Relaxed surfaces of La2Ba3Bi3 (P63/mcm)

Miller indices refer to the conventional cell with roughly a = 10.0 Å, c = 7.1 Å. A slab's termination, or an adsorbate's site, needn't be the most stable one. Unless it was free, the lattice is the bulk crystal's, which may come from another functional.

A (0001) slab (12 Ba, 12 Bi and 8 La atoms, net moment 2.8 μB), relaxed in RPBE with the first 18 atoms held:
32
Lattice="10.2629 0 0 -5.1314 8.8879 0 0 0 30.4411" pbc="T T F"
La 5.131 2.963 11.48
La 0 5.925 11.48
Bi 4.039 0 13.35
Ba 7.642 0 13.35
Ba 1.31 2.269 13.35
Bi -2.02 3.498 13.35
Bi 3.112 5.39 13.35
Ba -3.821 6.618 13.35
La 5.131 2.963 15.221
La 0 5.925 15.221
Ba 2.595 0 17.011
Bi 6.209 0 17.011
Ba -1.297 2.247 17.011
Bi 2.027 3.511 17.011
Bi -3.104 5.377 17.011
Ba 3.834 6.641 17.011
La 5.131 2.963 18.801
La 0 5.925 18.801
La 5.131 2.963 8.141
Bi 6.239 0.22 9.579
Bi 2.202 3.375 9.579
Bi 6.953 5.293 9.579
Ba -1.208 2.43 9.717
Ba 3.631 6.627 9.717
Ba -2.423 8.719 9.717
Ba 7.514 0.181 20.636
Ba 1.531 2.29 20.636
Ba 6.349 6.417 20.636
Bi -1.794 3.575 20.754
Bi 2.932 5.547 20.754
Bi -1.138 8.654 20.754
La 0 5.925 22.166

A (0001) slab with C added as an adsorbate (12 Ba, 12 Bi, 1 C and 8 La atoms, net moment 2.8 μB), relaxed in RPBE with the first 25 atoms held:
33
Lattice="10.2629 0 0 -5.1314 8.8879 0 0 0 30.4411" pbc="T T F"
La 0 5.925 7.025
Bi -1.794 3.575 8.437
Bi 2.932 5.547 8.437
Bi -1.138 8.654 8.437
Ba 7.514 0.181 8.555
Ba 1.531 2.29 8.555
Ba 6.349 6.417 8.555
La 5.131 2.963 10.39
La 0 5.925 10.39
Ba 2.595 0 12.18
Bi 6.209 0 12.18
Ba -1.297 2.247 12.18
Bi 2.027 3.511 12.18
Bi -3.104 5.377 12.18
Ba 3.834 6.641 12.18
La 5.131 2.963 13.971
La 0 5.925 13.971
Bi 4.039 0 15.841
Ba 7.642 0 15.841
Ba 1.31 2.269 15.841
Bi -2.02 3.498 15.841
Bi 3.112 5.39 15.841
Ba -3.821 6.618 15.841
La 5.131 2.963 17.711
La 0 5.925 17.711
Ba -1.271 2.225 19.268
Bi 1.779 3.412 19.421
Bi -2.956 5.429 19.482
Ba 2.906 0.106 19.574
Ba 3.816 6.234 19.593
Bi 1.274 8.843 19.55
C 4.023 3.31 19.922
La 5.761 2.939 21.16

A (0001) slab with C added as an adsorbate (12 Ba, 12 Bi, 1 C and 8 La atoms), relaxed in RPBE with the first 25 atoms held:
33
Lattice="10.2629 0 0 -5.1314 8.8879 0 0 0 30.4411" pbc="T T F"
La 5.131 2.963 6.891
Bi 6.239 0.22 8.329
Bi 2.202 3.375 8.329
Bi 6.953 5.293 8.329
Ba -1.208 2.43 8.467
Ba 3.631 6.627 8.467
Ba -2.423 8.719 8.467
La 5.131 2.963 10.23
La 0 5.925 10.23
Bi 4.039 0 12.1
Ba 7.642 0 12.1
Ba 1.31 2.269 12.1
Bi -2.02 3.498 12.1
Bi 3.112 5.39 12.1
Ba -3.821 6.618 12.1
La 5.131 2.963 13.971
La 0 5.925 13.971
Ba 2.595 0 15.761
Bi 6.209 0 15.761
Ba -1.297 2.247 15.761
Bi 2.027 3.511 15.761
Bi -3.104 5.377 15.761
Ba 3.834 6.641 15.761
La 5.131 2.963 17.551
La 0 5.925 17.551
Ba 1.307 2.2 19.187
Bi 3.833 0.147 19.324
Bi 3.205 5.27 19.385
Bi 8.319 3.311 19.457
Ba -3.598 6.401 19.46
Ba 2.165 8.699 19.494
C -0.256 7.046 19.782
La 0.279 5.374 21.042

A (0001) slab (12 Ba, 12 Bi and 8 La atoms, net moment 2.8 μB), relaxed in RPBE with the first 25 atoms held:
32
Lattice="10.2629 0 0 -5.1314 8.8879 0 0 0 30.4411" pbc="T T F"
La 0 5.925 7.025
Bi -1.794 3.575 8.437
Bi 2.932 5.547 8.437
Bi -1.138 8.654 8.437
Ba 7.514 0.181 8.555
Ba 1.531 2.29 8.555
Ba 6.349 6.417 8.555
La 5.131 2.963 10.39
La 0 5.925 10.39
Ba 2.595 0 12.18
Bi 6.209 0 12.18
Ba -1.297 2.247 12.18
Bi 2.027 3.511 12.18
Bi -3.104 5.377 12.18
Ba 3.834 6.641 12.18
La 5.131 2.963 13.971
La 0 5.925 13.971
Bi 4.039 0 15.841
Ba 7.642 0 15.841
Ba 1.31 2.269 15.841
Bi -2.02 3.498 15.841
Bi 3.112 5.39 15.841
Ba -3.821 6.618 15.841
La 5.131 2.963 17.711
La 0 5.925 17.711
Ba -1.216 2.435 19.468
Ba 3.63 6.614 19.47
Ba -2.411 8.723 19.472
Bi 6.249 0.221 19.611
Bi 2.196 3.369 19.608
Bi 6.95 5.3 19.611
La 5.13 2.965 21.05

A (0001) slab with CH3 added as an adsorbate (12 Ba, 12 Bi, 1 C, 3 H and 8 La atoms, net moment 2.2 μB), relaxed in RPBE with the first 25 atoms held:
36
Lattice="10.2629 0 0 -5.1314 8.8879 0 0 0 30.4411" pbc="T T F"
La 0 5.925 7.025
Bi -1.794 3.575 8.437
Bi 2.932 5.547 8.437
Bi -1.138 8.654 8.437
Ba 7.514 0.181 8.555
Ba 1.531 2.29 8.555
Ba 6.349 6.417 8.555
La 5.131 2.963 10.39
La 0 5.925 10.39
Ba 2.595 0 12.18
Bi 6.209 0 12.18
Ba -1.297 2.247 12.18
Bi 2.027 3.511 12.18
Bi -3.104 5.377 12.18
Ba 3.834 6.641 12.18
La 5.131 2.963 13.971
La 0 5.925 13.971
Bi 4.039 0 15.841
Ba 7.642 0 15.841
Ba 1.31 2.269 15.841
Bi -2.02 3.498 15.841
Bi 3.112 5.39 15.841
Ba -3.821 6.618 15.841
La 5.131 2.963 17.711
La 0 5.925 17.711
Ba -1.21 2.466 19.485
Ba 3.601 6.607 19.486
Ba -2.391 8.703 19.485
Bi 6.261 0.255 19.593
Bi 2.221 3.338 19.594
Bi 6.911 5.295 19.594
La 5.129 2.963 21.283
C 5.131 2.963 23.759
H 5.528 2.015 24.167
H 4.109 3.092 24.162
H 5.751 3.783 24.167

A (0001) slab with CH3 added as an adsorbate (12 Ba, 12 Bi, 1 C, 3 H and 8 La atoms, net moment 0.4 μB), relaxed in RPBE with the first 25 atoms held:
36
Lattice="10.2629 0 0 -5.1314 8.8879 0 0 0 30.4411" pbc="T T F"
La 5.131 2.963 6.891
Bi 6.239 0.22 8.329
Bi 2.202 3.375 8.329
Bi 6.953 5.293 8.329
Ba -1.208 2.43 8.467
Ba 3.631 6.627 8.467
Ba -2.423 8.719 8.467
La 5.131 2.963 10.23
La 0 5.925 10.23
Bi 4.039 0 12.1
Ba 7.642 0 12.1
Ba 1.31 2.269 12.1
Bi -2.02 3.498 12.1
Bi 3.112 5.39 12.1
Ba -3.821 6.618 12.1
La 5.131 2.963 13.971
La 0 5.925 13.971
Ba 2.595 0 15.761
Bi 6.209 0 15.761
Ba -1.297 2.247 15.761
Bi 2.027 3.511 15.761
Bi -3.104 5.377 15.761
Ba 3.834 6.641 15.761
La 5.131 2.963 17.551
La 0 5.925 17.551
Ba 7.508 0.193 19.408
Ba 1.546 2.287 19.407
Ba 6.342 6.404 19.41
Bi -1.763 3.589 19.486
Bi 2.907 5.564 19.484
Bi -1.14 8.619 19.487
La 0.003 5.923 21.169
C -0.005 5.932 23.648
H -0.259 6.933 24.046
H -0.749 5.221 24.055
H 0.979 5.653 24.07

A (0001) slab with CH3 added as an adsorbate (12 Ba, 12 Bi, 1 C, 3 H and 8 La atoms, net moment 1.5 μB), relaxed in RPBE with the first 25 atoms held:
36
Lattice="10.2629 0 0 -5.1314 8.8879 0 0 0 30.4411" pbc="T T F"
La 0 5.925 7.025
Bi -1.794 3.575 8.437
Bi 2.932 5.547 8.437
Bi -1.138 8.654 8.437
Ba 7.514 0.181 8.555
Ba 1.531 2.29 8.555
Ba 6.349 6.417 8.555
La 5.131 2.963 10.39
La 0 5.925 10.39
Ba 2.595 0 12.18
Bi 6.209 0 12.18
Ba -1.297 2.247 12.18
Bi 2.027 3.511 12.18
Bi -3.104 5.377 12.18
Ba 3.834 6.641 12.18
La 5.131 2.963 13.971
La 0 5.925 13.971
Bi 4.039 0 15.841
Ba 7.642 0 15.841
Ba 1.31 2.269 15.841
Bi -2.02 3.498 15.841
Bi 3.112 5.39 15.841
Ba -3.821 6.618 15.841
La 5.131 2.963 17.711
La 0 5.925 17.711
Bi 6.271 0.172 19.492
Bi 6.964 5.352 19.462
Ba 3.643 6.574 19.473
Ba -2.377 8.751 19.484
Bi 2.267 3.352 19.676
Ba -1.208 2.484 19.867
La 5.48 2.908 21.2
C 7.625 2.709 22.611
H 8.712 2.605 22.795
H 7.361 3.653 23.143
H 7.172 1.879 23.202
